Relaxed structures: amorphous P10Te64Se26

A learned potential made each cell by melting and quenching, and DFT then relaxed it at 0 K.

A cell of the glass, with its volume free (10 P, 26 Se and 64 Te atoms), relaxed in r2SCAN+rVV10:
100
Lattice="15.06 0 0 0 15.06 0 0 0 15.06" pbc="T T T"
Te 1.379 13.195 0.324
Te 1.554 9.024 0.566
Te 7.77 9.767 0.665
Te 4.379 9.274 0.814
Te 12.994 9.403 0.758
Te 3.548 5.142 0.93
Te 4.33 0.775 1.309
Te 14.159 2.874 1.324
Te 7.892 6.94 1.336
Te 9.231 1.184 1.615
Te 10.779 12.239 1.904
Se 7.488 4.2 2.139
Te 7.337 13.165 2.419
Se 11.04 14.796 2.55
Se 12.938 7.569 2.616
Te 13.543 12.159 2.618
Se 1.521 11.563 2.793
Te 12.131 4.017 2.885
Te 4.953 7.475 2.924
P 7.282 10.616 2.949
Te 0.765 0.503 3.227
Te 3.042 2.065 3.503
Se 1.426 6.091 3.523
Te 15.048 8.194 3.902
Se 9.306 10.293 3.981
P 2.028 13.227 4.127
P 8.267 4.503 4.177
Se 4.26 13.433 4.435
Se 9.945 5.774 4.525
Se 6.616 1.632 4.617
P 8.752 2.418 4.811
Te 4.878 9.485 4.786
Te 12.147 2.065 4.911
Te 12.464 10.331 5.319
Se 6.448 5.065 5.549
P 2.594 6.311 5.497
Te 14.759 1.827 5.592
Te 13.144 13.053 5.584
Te 9.2 13.416 5.697
Se 2.666 8.552 5.975
Se 1.512 12.497 6.189
Te 8.377 9.283 6.263
P 6.263 3.004 6.473
P 3.842 12.506 6.536
Te 14.348 7.801 6.89
Te 7.142 11.975 6.909
Se 0.926 5.721 6.962
Se 8.499 2.666 7.075
Te 10.959 9.499 7.459
Te 2.926 2.672 7.724
Se 11.794 5.201 7.726
P 3.993 14.359 7.706
Se 6.207 14.561 7.679
Te 10.334 14.872 7.671
Se 12.391 13.363 8.11
Se 14.871 11.425 8.633
Te 3.587 5.159 8.697
P 13.437 4.061 8.817
Te 5.314 8.273 8.832
Se 12.771 1.913 8.994
Te 9.759 5.134 9.249
Te 0.808 14.454 9.353
Se 13.558 8.147 9.493
Se 2.055 8.757 9.615
Te 6.185 10.758 9.772
Te 3.233 13.168 9.8
P 0.025 9.717 9.91
Te 1.657 1.93 10.112
Se 5.564 4.228 10.086
Te 8.995 9.013 10.346
Te 7.316 0.892 10.557
Te 10.333 12.564 10.598
Te 7.056 7.016 10.704
Se 10.566 6.94 10.867
Te 11.233 1.625 11.153
Te 13.434 4.751 11.231
Se 0.931 5.053 11.158
Te 7.718 13.344 11.335
Te 1.83 7.361 11.792
Te 14.202 12.762 11.851
Se 14.989 10.238 12.117
Te 4.18 3.218 12.175
Te 13.743 0.951 12.363
Se 5.923 10.508 12.43
Te 10.603 10.953 12.796
Te 5.6 7.99 13.041
Te 7.449 2.197 13.061
Te 1.663 14.924 13.095
Te 13.24 7.543 13.663
Te 5.163 14.118 13.769
Te 3.428 11.865 13.946
Te 10.081 2.056 14.03
Te 9.184 6.505 13.977
Te 5.548 4.877 14.065
Te 12.601 12.398 14.146
Te 2.534 2.058 14.63
Te 11.673 5.476 14.618
Te 7.616 13.23 14.705
Te 1.23 6.331 14.901
Te 13.088 0.554 15.043

A cell of the glass, with its volume free (10 P, 26 Se and 64 Te atoms), relaxed in r2SCAN+rVV10:
100
Lattice="15.0401 0 0 0 15.0401 0 0 0 15.0401" pbc="T T T"
Te 14.269 7.053 0.432
Te 10.769 11.537 0.467
Te 4.921 5.316 0.697
Se 11.839 5.087 0.936
Te 13.751 12.161 1.013
Se 11.276 0.028 1.131
P 10.24 1.989 1.456
Te 0.193 0.435 1.612
Te 7.911 4.22 1.695
Te 1.602 2.747 1.93
Te 4.655 13.446 1.885
Te 7.417 13.851 1.959
Te 1.435 12.41 2.09
P 12.064 3.072 2.225
Te 6.363 7.931 2.276
Te 1.907 9.689 2.457
Te 10.262 9.965 2.822
Te 3.221 5.464 2.922
Se 13.949 7.895 2.935
Te 11.429 7.405 3.294
P 9.513 1.894 3.612
Te 8.235 6.416 3.633
Te 3.735 2.277 3.752
Se 7.403 2.522 3.759
Te 13.44 0.482 3.854
Te 12.358 11.521 4.007
Te 5.469 11.155 4.07
Se 10.943 3.586 4.176
Te 14.309 4.853 4.156
Te 3.608 14.612 4.261
Te 4.561 7.467 4.624
Te 7.554 13 4.586
Se 9.891 0.079 4.71
Te 0.248 12.848 5.129
Te 14.504 2.385 5.541
Se 8.505 8.567 5.653
Te 1.699 10.577 5.74
Te 14.613 8.565 6.194
Te 6.254 9.512 6.229
Te 12.806 5.939 6.44
Te 12.428 10.181 6.438
Se 2.802 6.649 6.627
Se 5.783 4.414 6.736
Te 2.446 1.087 6.8
Te 8.004 5.561 7.369
Te 11.171 1.118 7.483
Te 5.09 0.979 7.745
Te 5.871 13.404 7.659
Te 14.38 13.498 7.79
P 4.206 5.546 7.949
Te 14.943 4.916 8.047
Te 10.203 13.112 8.445
Se 10.96 6.762 8.61
Te 8.695 1.49 8.729
Te 1.737 14.304 8.89
Se 8.595 10.903 9.072
Se 3.115 4.124 9.164
Se 5.458 6.982 9.178
Te 3.47 10.534 9.184
Se 12.888 1.43 9.401
P 11.595 8.751 9.372
Te 14.449 10.694 9.373
Te 8.657 4.044 9.619
Te 13.459 3.877 10.089
P 9.713 9.49 10.322
Te 5.203 12.573 10.267
Te 11.872 13.292 10.615
Te 3.575 7.992 10.686
Se 14.572 8.257 10.691
Se 8.566 7.632 10.764
Te 1.46 11.548 10.923
Se 5.336 1.935 11.05
P 12.427 7.954 11.277
Te 6.82 14.938 11.563
Te 0.467 1.602 11.909
Te 11.141 0.495 12.043
Te 3.016 5.13 12.1
P 10.088 10.547 12.286
Se 6.948 8.658 12.402
Se 5.796 5.19 12.524
Te 0.033 5.687 12.452
Se 12.174 9.816 12.669
P 6.005 3.026 12.967
Se 8.182 2.631 13.22
Te 3.974 11.803 13.338
Te 14.399 12.844 13.315
Se 2.842 8.871 13.44
Te 1.497 14.623 13.495
Te 11.436 4.046 13.68
P 8.738 9.307 13.664
Te 8.766 5.235 13.81
Te 14.608 3.356 13.925
Te 5.376 14.244 13.915
Te 9.862 14.223 14.16
Se 2.651 5.787 14.616
Se 4.783 2.476 14.714
Te 5.407 9.807 14.715
Se 9.744 7.751 14.789
Te 0.789 9.407 14.893
Se 7.827 10.932 15.002

A cell of the glass, with its volume free (10 P, 26 Se and 64 Te atoms), relaxed in r2SCAN+rVV10:
100
Lattice="14.9845 0 0 0 14.9845 0 0 0 14.9845" pbc="T T T"
Se 4.778 4.394 0.015
Se 7.265 13.497 0.19
Te 8.51 6.544 0.267
P 4.543 6.626 0.392
Te 12.803 12.922 0.411
Se 10.397 14.103 0.472
Se 1.495 12.058 0.8
Te 13.965 1.204 0.898
Te 14.331 8.326 1
Te 7.342 9.983 1.052
Te 7.003 4.242 1.443
Te 2.834 9.514 1.429
Te 14.33 3.701 2.089
P 7.207 7.731 2.11
Te 2.847 13.739 2.076
Te 11.103 6.047 2.245
Te 2.053 3.322 2.349
Se 3.285 6.91 2.301
Te 6.809 1.15 2.385
Te 5.06 10.71 2.558
Te 14.238 10.915 2.871
Te 0.117 6.74 3.232
Te 9.521 3.993 3.488
Se 11.221 14.489 3.529
Te 0.13 14.857 3.795
Se 8.668 7.917 3.933
Te 10.312 12.096 3.932
Te 6.778 13.736 3.859
Te 5.295 4.727 3.954
Te 1.353 9.586 4.435
Te 12.563 6.73 4.554
Te 1.999 2.126 4.814
Te 6.851 2.569 4.8
Te 12.37 10.693 5.001
Te 2.843 12.004 5.085
Se 4.808 14.327 5.335
Te 12.779 0.463 5.352
Se 6.585 10.797 5.534
Te 6.683 8.258 5.581
Te 9.403 5.368 5.919
Te 13.488 4.2 6.048
Te 0.622 13.224 6.211
Te 3.505 4.305 6.295
Te 2.026 6.694 6.306
Te 14.976 9.335 6.933
Se 8.151 13.425 7.114
Se 14.738 2.164 7.358
Te 9.697 2.995 7.389
Se 10.514 8.975 7.63
P 7.501 11.281 7.59
Te 5.631 0.076 7.732
Se 3.117 0.785 7.773
Se 11.703 12.378 8.023
Te 13.585 6.079 8.092
Te 1.33 11.371 8.48
Te 7.145 3.098 8.555
Te 4.528 9.337 8.641
P 13.109 1.663 8.845
Se 5.598 11.68 8.826
Te 11.028 6.571 9.021
Te 6.67 7.659 8.996
P 11.132 10.521 9.089
Te 9.768 13.895 9.265
Te 2.505 6.373 9.492
Se 13.95 14.655 9.618
Te 2.796 13.935 9.719
Se 4.08 3.197 9.953
Se 12.922 9.564 10.077
Se 13.555 3.269 10.401
P 0.898 0.416 10.625
Te 10.811 3.859 10.628
Te 9.294 11.202 10.741
Te 7.86 4.408 10.899
Se 7.553 14.681 10.949
Te 1.117 8.272 10.972
Te 14.158 11.565 11.193
Te 4.033 5.309 11.715
Se 11.113 14.88 11.722
Te 6.384 7.191 11.803
Te 9.396 8.574 11.889
Te 3.569 1.825 12.074
Te 13.965 6.998 12.237
Se 6.252 11.494 12.244
Te 2.687 12.323 12.369
P 9.078 14.909 12.503
Te 0.633 14.157 12.828
Te 4.714 9.275 12.874
Te 14.12 2.156 13.132
Te 10.94 4.879 13.228
Te 1.592 3.471 13.261
P 4.505 13.927 13.329
Se 8.423 1.744 13.692
Se 3.049 7.154 13.725
Te 12.819 10.854 13.651
P 9.097 13.132 13.876
P 5.552 12.215 14.247
Se 14.675 6.077 14.469
Te 10.122 8.914 14.527
Te 10.732 2.422 14.565
Se 3.657 0.217 14.95

A cell of the glass, with its volume free (10 P, 26 Se and 64 Te atoms), relaxed in r2SCAN+rVV10:
100
Lattice="15.0969 0 0 0 15.0969 0 0 0 15.0969" pbc="T T T"
Se 3.576 6.405 0.105
Te 13.7 12.944 0.251
Te 12.508 6.693 0.565
Te 2.465 12.368 0.76
Se 11.328 12.311 0.942
Te 1.168 8.387 1.017
P 5.937 13.101 0.972
Te 13.995 10.08 1.239
Te 12.586 2.317 1.447
Te 9.687 4.66 1.541
Te 4.989 1.333 1.617
Se 7.837 14.247 1.585
P 4.01 3.583 1.927
Te 9.512 9.179 1.91
Te 3.805 10.299 1.99
Te 14.914 0.157 2.148
Se 8.449 2.577 2.216
Te 14.642 5.877 2.173
P 5.701 4.925 2.486
Te 3.954 6.765 2.669
Se 5.852 11.744 2.788
Te 10.549 0.944 2.996
Se 7.491 8.399 3.248
Te 1.781 13.469 3.217
Te 1 2.426 3.375
Se 10.814 5.445 3.645
Te 13.105 4.035 3.709
Te 10.441 11.013 3.867
Te 14.574 10.75 3.985
Te 8.367 13.887 4.101
Se 12.377 14.091 4.228
Te 3.239 1.012 4.391
Se 5.87 4.298 4.668
Te 12.824 8.861 5.003
Te 2.303 9.463 5.257
Te 6.752 0.778 5.39
Te 8.626 7.548 5.392
P 3.939 3.337 5.5
Te 2.009 5.047 5.52
Se 14.335 6.906 5.807
Te 5.035 8.774 5.88
Te 9.215 10.136 6.286
P 11.7 14.02 6.281
Te 6.077 11.4 6.439
Te 0.376 3.051 6.697
Te 0.267 13.308 6.666
Te 3.395 12.246 6.926
Se 9.716 13.275 6.863
Se 12.066 1.031 7.14
Se 10.747 4.338 7.13
Se 4.721 2.799 7.438
Se 13.028 12.582 7.385
Se 1.277 9.357 7.619
Te 6.758 14.353 7.732
P 0.113 7.362 7.877
Te 5.113 5.962 8.185
Se 4.266 14.267 8.343
Te 9.817 6.45 8.454
P 10.326 0.945 8.591
P 9.867 3.094 8.791
Te 13.979 4.003 8.755
Te 0.835 15.092 8.785
Se 7.747 3.207 9.024
Te 13.523 8.84 9.002
Te 4.807 8.58 9.096
Te 8.179 11.04 9.645
Te 3.352 4.663 9.883
Te 11.956 6.957 10.233
Te 10.787 11.632 10.264
Te 7.995 8.328 10.46
P 11.288 1.08 10.638
Se 11.087 3.392 10.735
Te 14.426 13.914 10.725
Se 2.118 11.255 10.888
Te 4.62 11.827 10.911
Te 0.31 3.572 11.132
Te 5.24 3.312 11.633
Te 7.606 4.742 11.607
Se 4.788 7.754 11.623
Se 9.408 0.307 11.669
Te 3.054 0.929 11.7
Te 2.443 6.726 11.706
Se 1.003 12.822 12.297
Te 9.797 7.977 12.611
Te 5.252 14.683 12.779
Te 13.414 3.547 13.048
Te 10.754 11.507 13.004
Te 14.093 9.598 13.127
Te 5.599 10.38 13.106
Te 13.671 6.541 13.186
Te 1.709 9.381 13.509
Te 10.268 14.201 13.871
Te 12.767 0.4 13.987
Te 1.656 1.028 14.125
Se 7.334 5.274 14.2
Te 6.507 1.581 14.261
Se 7.135 12.062 14.377
Se 1.586 3.544 14.548
Te 7.761 7.789 14.521
P 3.83 4.132 14.889

A cell of the glass, with its volume free (10 P, 26 Se and 64 Te atoms), relaxed in r2SCAN+rVV10:
100
Lattice="15.0325 0 0 0 15.0325 0 0 0 15.0325" pbc="T T T"
Te 14.986 7.015 0.296
Te 2.507 0.63 0.529
Te 13.318 0.737 0.456
Te 10.009 5.323 1.179
Te 5.421 9.722 1.162
Te 4.459 13.804 1.234
Se 1.153 11.629 1.267
Te 12.754 3.296 1.416
Te 9.583 9.714 1.356
Te 8.063 7.336 1.653
Te 13.74 11.072 2.017
Te 1.73 4.262 2.133
Se 6.1 0.443 2.202
Te 4.255 2.689 2.221
Te 0.299 15.03 2.272
P 2.761 6.519 2.589
Se 0.793 7.773 2.605
Te 6.56 4.378 2.698
Te 6.943 11.364 2.782
Se 11.076 14.052 3.212
P 10.017 1.02 3.517
Se 10.958 10.039 3.518
Te 12.656 6.563 3.628
Se 3.381 9.453 3.94
Te 11.954 2.612 4.047
Te 2.387 0.887 4.629
Te 14.213 11.743 4.628
Te 10.032 6.179 4.735
Se 3.136 5.972 4.768
Te 5.001 12.015 4.81
Te 13.23 14.391 4.756
Te 0.153 3.495 4.885
Te 6.735 14.212 4.972
Te 9.81 11.656 5.167
Te 6.681 7.724 5.323
P 4.143 7.951 5.289
Te 6.805 4.982 5.386
Se 9.19 1.118 5.592
Te 14.177 5.987 5.795
Te 4.35 2.529 5.857
Se 2.789 12.674 6.542
Se 12.524 8.835 6.64
Te 0.924 14.91 6.794
Te 11.503 1.676 7.066
Te 9.634 9.801 7.314
Te 14.4 2.36 7.393
Te 10.689 5.979 7.42
Se 3.47 8.588 7.39
Se 0.458 10.698 7.426
Te 7.964 13.418 7.506
Te 7.051 10.85 7.951
Te 4.971 1.162 8.091
P 13.844 9.518 8.226
Te 9.45 3.66 8.259
P 4.524 6.783 8.388
Te 11.728 12.308 8.431
Se 6.915 4.554 8.817
Te 1.862 4.275 8.897
Te 3.731 12.379 8.858
Te 13.518 14.486 9.204
Se 14.94 7.772 9.256
Se 6.036 7.912 9.702
Te 2.841 1.926 9.832
Te 2.336 10.147 9.86
Se 12.725 10.554 9.936
Se 3.157 6.178 10.093
P 7.254 6.079 10.413
Te 8.021 1.332 10.474
Te 6.773 13.9 10.523
Te 11.976 5.315 10.606
Te 0.488 13.342 10.666
Se 10.446 0.789 10.94
Te 9.623 8.676 10.923
Te 13.549 2.964 11.298
Te 8.879 11.319 11.251
Te 13.698 7.319 11.411
P 5.971 4.93 11.893
Te 4.283 10.236 11.96
Se 10.978 12.352 12.318
Se 0.7 1.405 12.358
Se 7.968 4.122 12.716
Se 2.886 3.928 12.847
Te 4.972 1.27 13.046
Se 5.852 13.928 13.021
Te 14.326 13.509 13.153
Te 10.874 1.616 13.369
Se 14.251 4.332 13.394
Se 14.121 10.959 13.429
Te 2.823 12.099 13.401
Se 5.377 6.461 13.482
Te 8.625 7.927 13.455
Te 10.941 6.199 13.732
P 1.025 2.988 13.918
Te 2.262 7.536 13.923
Te 7.028 10.443 14.014
P 1.127 10.486 14.344
Te 6.91 2.613 14.511
P 3.53 5.41 14.474
Te 9.093 15.008 14.707
Te 10.753 12.763 14.83

A cell of the glass, with its volume free (10 P, 26 Se and 64 Te atoms), relaxed in r2SCAN+rVV10:
100
Lattice="14.9489 0 0 0 14.9489 0 0 0 14.9489" pbc="T T T"
Se 4.63 3.145 0.214
Te 2.834 6.538 0.526
Te 12.72 10.002 0.615
Te 5.238 9.667 0.717
Te 11.825 4.808 0.908
Se 6.35 6.009 1.241
Te 9.112 7.918 1.264
P 6.141 2.092 1.589
P 4.381 4.9 1.664
Te 2.584 0.702 1.814
Te 0.329 10.035 2.011
Se 14.414 1.938 2.136
Te 0.578 5.965 2.094
Te 1.109 12.871 2.14
Te 10.642 0.896 2.225
Se 11.335 7.036 2.167
Te 10.021 12.117 2.154
Se 5.056 0.187 2.307
Te 9.552 3.423 2.688
Te 3.865 12.232 3.135
Te 8.393 14.085 3.236
P 6.025 3.431 3.41
Se 6.666 11.876 3.668
Te 12.255 12.936 3.673
Te 2.18 2.553 3.898
Te 13.235 3.868 3.851
Te 5.553 7.237 4.188
Te 3.091 9.803 4.191
Te 2.217 6.47 4.36
Se 7.762 2.394 4.485
Te 13.292 10.505 4.597
Te 8.075 6.203 4.684
Se 9.291 8.483 4.81
Te 14.936 14.354 4.844
Se 4.524 2.536 4.91
Te 10.968 5.062 5.457
Te 10.876 1.288 5.867
Te 6.555 10.672 5.897
Te 0.198 6.732 6.248
Te 14.677 3.971 6.257
Se 5.691 14.504 6.48
Te 14.611 11.945 6.573
Te 4.382 6.887 6.732
P 2.734 10.068 6.783
Se 11.775 6.992 6.966
P 9.861 8.372 7.001
Te 13.789 0.805 7.09
Se 10.833 10.403 7.098
Se 3.029 12.286 7.07
Te 9.634 13.964 7.113
P 5.322 12.439 7.287
Te 10.525 3.288 7.92
Se 4.578 9.221 7.898
Te 6.339 3.793 7.986
Te 7.491 0.325 8.238
Te 1.409 0.66 8.401
Te 14.682 9.539 8.397
Te 7.073 6.352 8.722
Te 8.802 11.149 8.678
Te 1.863 3.99 8.952
Te 1.91 6.794 9.227
Te 12.078 13.638 9.209
Te 5.8 11.902 9.635
Te 4.359 3.127 9.852
Te 9.541 5.766 9.879
Te 13.008 5.906 10.036
Te 12.574 8.659 10.062
Te 9.874 1.523 10.216
Se 14.425 13.113 10.396
P 0.101 0.354 10.519
Se 2.017 10.046 10.539
Se 3.663 14.066 10.734
Te 10.52 11.793 10.851
Te 7.908 3.344 11.161
Se 3.254 6.711 11.504
P 1.958 0.237 11.736
Se 5.546 9.435 11.739
Te 9.457 8.157 11.872
P 3.449 8.939 11.862
Se 6.387 1.348 12.114
Te 7.933 14.274 12.084
Se 2.402 2.248 12.334
Te 14.491 5.588 12.438
Te 0.007 8.929 12.379
P 3.47 12.531 12.533
Te 13.104 3.098 13.111
Se 11.528 0.358 13.28
Te 10.382 5.846 13.32
Se 1.617 13.652 13.373
Te 13.412 11.71 13.488
Se 8.418 4.238 13.6
Se 13.419 7.441 14.009
Te 5.928 7.497 14.017
Te 2.155 9.673 14.151
Te 9.677 9.799 14.255
Se 4.649 13.361 14.295
Te 9.214 0.12 14.498
Te 6.668 11.789 14.531
Te 0.386 2.496 14.695
Te 13.178 14.159 14.792
